Relaxed structures: Pnma TlAgTe(001) on R-3m SnSb2Te4(0001)

3 cells of TlAgTe(001) on 8 of SnSb2Te4(0001), with [100] along [1-210]; the film is strained by +2.6% and −0.7% in the plane and −1.8% along its normal. The learned potential PET-MAD placed the film on the substrate, for up to three pairs of terminations. DFT then relaxed up to 6 Å on each side of the interface, with the rest of the substrate held and the rest of the film rigid, and the same atoms of each slab alone.

The strained slab of Pnma TlAgTe(001) alone (36 Ag, 36 Te and 36 Tl atoms), relaxed in r2SCAN+rVV10:
108
Lattice="8.6659 0 0 0 15.0097 0 0 0 38.4" pbc="T T F"
Tl 5.935 0.936 7.308
Tl 5.93 5.934 7.309
Tl 5.937 10.934 7.313
Te 4.21 3.422 8.604
Te 4.211 8.427 8.609
Te 4.209 13.43 8.601
Ag 6.77 3.446 9.623
Ag 6.775 8.445 9.625
Ag 6.771 13.454 9.624
Ag 4.905 0.908 10.211
Te 7.956 0.941 10.185
Ag 4.913 5.929 10.216
Te 7.96 5.941 10.182
Ag 4.91 10.938 10.217
Te 7.955 10.947 10.183
Tl 1.705 3.433 10.778
Tl 1.701 8.435 10.781
Tl 1.702 13.442 10.778
Tl 5.88 3.406 12.375
Tl 5.876 8.414 12.375
Tl 5.878 13.414 12.377
Te 3.411 0.906 12.6
Te 3.411 5.909 12.6
Te 3.408 10.913 12.6
Ag 0.285 0.954 12.817
Ag 0.285 5.957 12.816
Ag 0.282 10.96 12.816
Ag 3.218 3.391 14.027
Ag 3.218 8.395 14.027
Ag 3.218 13.398 14.027
Te 0.235 3.455 14.227
Te 0.235 8.458 14.227
Te 0.235 13.462 14.227
Tl 6.266 0.913 14.766
Tl 6.266 5.916 14.766
Tl 6.266 10.92 14.766
Tl 1.93 0.922 15.935
Tl 1.93 5.925 15.935
Tl 1.93 10.929 15.935
Te 4.569 3.457 16.474
Te 4.569 8.46 16.474
Te 4.569 13.463 16.474
Ag 7.555 3.395 16.676
Ag 7.555 8.399 16.676
Ag 7.555 13.402 16.676
Ag 4.734 0.955 17.872
Ag 4.734 5.958 17.872
Ag 4.734 10.962 17.872
Te 7.727 0.893 18.072
Te 7.727 5.896 18.072
Te 7.727 10.899 18.072
Tl 1.695 3.428 18.612
Tl 1.695 8.431 18.612
Tl 1.695 13.435 18.612
Tl 6.021 3.418 19.785
Tl 6.021 8.421 19.785
Tl 6.021 13.424 19.785
Te 3.394 0.892 20.323
Te 3.394 5.895 20.323
Te 3.394 10.899 20.323
Ag 0.4 0.959 20.521
Ag 0.4 5.962 20.521
Ag 0.4 10.965 20.521
Ag 3.218 3.391 21.721
Ag 3.218 8.395 21.721
Ag 3.218 13.398 21.721
Te 0.235 3.455 21.92
Te 0.235 8.458 21.92
Te 0.235 13.462 21.92
Tl 6.266 0.913 22.459
Tl 6.266 5.916 22.459
Tl 6.266 10.92 22.459
Tl 1.93 0.922 23.628
Tl 1.93 5.925 23.628
Tl 1.93 10.929 23.628
Te 4.569 3.457 24.168
Te 4.569 8.46 24.168
Te 4.569 13.463 24.168
Ag 7.555 3.395 24.37
Ag 7.555 8.399 24.37
Ag 7.555 13.402 24.37
Ag 4.647 0.955 25.567
Ag 4.647 5.958 25.567
Ag 4.647 10.961 25.567
Te 7.733 0.906 25.812
Te 7.733 5.91 25.812
Te 7.733 10.913 25.812
Tl 1.577 3.424 25.995
Tl 1.577 8.428 25.995
Tl 1.577 13.431 25.995
Tl 6.052 3.422 27.644
Tl 6.052 8.425 27.644
Tl 6.052 13.428 27.644
Ag 0.594 0.926 28.184
Te 3.604 0.912 28.192
Ag 0.594 5.929 28.184
Te 3.604 5.915 28.192
Ag 0.594 10.932 28.184
Te 3.604 10.918 28.192
Ag 2.433 3.411 28.764
Ag 2.433 8.415 28.764
Ag 2.433 13.418 28.764
Te 8.556 3.428 29.856
Te 8.556 8.431 29.856
Te 8.556 13.435 29.856
Tl 1.535 0.916 31.217
Tl 1.535 5.919 31.217
Tl 1.535 10.922 31.217
